Relaxed structures: P4/mmm MnPt(110) on P6422 TaSi2(0001)

4 cells of MnPt(110) on 3 of TaSi2(0001), with [1-12] along [1-100]; the film is strained by +3.3% and −2.0% in the plane and −0.7% along its normal. The learned potential PET-MAD placed the film on the substrate, for up to three pairs of terminations. DFT then relaxed up to 6 Å on each side of the interface, with the rest of the substrate held and the rest of the film rigid, and the same atoms of each slab alone.

The interface (24 Mn, 24 Pt, 36 Si and 18 Ta atoms), relaxed in r2SCAN+rVV10:
102
Lattice="0 8.2571 0 -7.1508 -4.1285 0 0 0 38.4" pbc="T T F"
Si -3.612 -0.725 7.686
Si -5.927 0.728 7.685
Si -1.16 0.728 7.685
Si -5.995 3.403 7.686
Si -1.228 3.403 7.686
Si -3.544 4.857 7.685
Ta -5.958 -2.064 7.793
Ta -3.574 2.064 7.793
Ta -1.191 6.193 7.793
Si -4.764 -1.311 9.889
Ta -2.385 0 9.886
Si -4.768 1.307 9.889
Si -0.001 1.307 9.889
Si -7.148 2.818 9.889
Si -2.38 2.818 9.889
Ta -4.768 4.128 9.886
Ta -0.001 4.128 9.886
Si -2.385 5.436 9.889
Si -6.011 -3.463 12.056
Ta -3.576 -2.064 12.053
Si -5.908 -0.662 12.055
Si -3.627 0.665 12.056
Ta -5.959 2.064 12.053
Ta -1.192 2.064 12.053
Si -3.525 3.466 12.055
Si -1.244 4.794 12.056
Si -1.141 7.595 12.055
Ta -5.959 -2.063 14.235
Si -3.644 -0.66 14.242
Si -5.912 0.654 14.248
Si -1.123 0.661 14.242
Ta -3.574 2.065 14.241
Si -6.006 3.475 14.248
Ta -1.193 6.194 14.241
Si -1.253 3.47 14.257
Si -3.514 4.788 14.257
Si -4.762 -1.314 16.437
Ta -2.383 0 16.405
Si -4.791 1.301 16.42
Si -0.005 1.314 16.437
Si -7.128 2.829 16.422
Si -2.373 2.815 16.437
Si -2.394 5.444 16.438
Ta -4.763 4.141 16.451
Ta -0.004 4.117 16.451
Si -3.575 0.707 18.569
Ta -5.959 2.064 18.587
Ta -1.165 2.113 18.627
Ta -3.602 6.148 18.628
Si -1.19 7.561 18.577
Si -5.923 -0.63 18.719
Si -3.636 3.357 18.723
Si -5.994 4.755 18.719
Si -1.132 4.9 18.724
Mn -5.955 -2.072 20.781
Pt -6.863 0.474 20.808
Pt -5.056 3.635 20.81
Mn -2.383 4.117 20.762
Mn -4.18 1.033 20.928
Mn -0.584 7.196 20.932
Pt -3.257 -1.53 21.099
Pt -1.505 1.5 21.093
Mn -5.956 2.051 22.846
Pt -6.809 -3.624 22.918
Pt -5.104 -0.529 22.918
Pt -3.291 2.606 22.915
Mn -0.583 3.097 22.898
Mn -4.178 5.132 22.901
Pt -1.469 5.623 22.918
Mn -2.38 -0.013 23.003
Mn -5.955 -2.078 24.913
Pt -3.282 -1.576 24.92
Pt -6.846 0.509 24.914
Mn -4.172 1.023 24.896
Pt -1.477 1.549 24.92
Pt -5.065 3.591 24.914
Mn -2.38 4.114 24.914
Mn -0.587 7.207 24.896
Pt -6.849 -3.626 26.903
Pt -5.061 -0.53 26.903
Mn -2.379 -0.014 26.903
Mn -5.955 2.05 26.903
Pt -3.273 2.566 26.903
Mn -0.592 3.083 26.903
Mn -4.167 5.147 26.903
Pt -1.486 5.663 26.903
Mn -5.955 -2.078 28.886
Pt -3.273 -1.562 28.886
Pt -6.849 0.502 28.886
Mn -4.167 1.018 28.886
Pt -1.486 1.534 28.886
Pt -5.061 3.599 28.886
Mn -2.379 4.115 28.886
Mn -0.592 7.211 28.886
Pt -6.849 -3.626 30.87
Pt -5.061 -0.53 30.87
Mn -2.379 -0.014 30.87
Mn -5.955 2.05 30.87
Pt -3.273 2.566 30.87
Mn -0.592 3.083 30.87
Mn -4.167 5.147 30.87
Pt -1.486 5.663 30.87

The strained slab of P4/mmm MnPt(110) alone (24 Mn and 24 Pt atoms), relaxed in r2SCAN+rVV10:
48
Lattice="0 8.2571 0 -7.1508 -4.1285 0 0 0 23.04" pbc="T T F"
Mn -5.944 -2.083 6.458
Mn -4.157 1.014 6.458
Mn -2.369 4.11 6.458
Mn -0.581 7.207 6.458
Pt -3.263 -1.567 6.663
Pt -6.839 0.497 6.663
Pt -1.476 1.529 6.663
Pt -5.051 3.594 6.663
Pt -6.839 -3.631 8.528
Pt -5.051 -0.535 8.528
Mn -2.37 -0.018 8.528
Mn -5.945 2.046 8.528
Pt -3.263 2.562 8.528
Mn -0.582 3.078 8.528
Mn -4.157 5.142 8.528
Pt -1.476 5.658 8.528
Mn -5.945 -2.083 10.515
Pt -3.263 -1.567 10.529
Pt -6.839 0.498 10.529
Mn -4.157 1.014 10.515
Pt -1.475 1.53 10.529
Pt -5.051 3.594 10.529
Mn -2.369 4.11 10.515
Mn -0.582 7.206 10.515
Pt -6.839 -3.631 12.512
Pt -5.051 -0.535 12.512
Mn -2.369 -0.018 12.512
Mn -5.945 2.046 12.512
Pt -3.263 2.562 12.512
Mn -0.582 3.078 12.512
Mn -4.157 5.142 12.512
Pt -1.475 5.658 12.512
Mn -5.945 -2.083 14.495
Pt -3.263 -1.567 14.495
Pt -6.839 0.498 14.495
Mn -4.157 1.014 14.495
Pt -1.475 1.53 14.495
Pt -5.051 3.594 14.495
Mn -2.369 4.11 14.495
Mn -0.582 7.206 14.495
Pt -6.839 -3.631 16.479
Pt -5.051 -0.535 16.479
Mn -2.369 -0.018 16.479
Mn -5.945 2.046 16.479
Pt -3.263 2.562 16.479
Mn -0.582 3.078 16.479
Mn -4.157 5.142 16.479
Pt -1.475 5.658 16.479
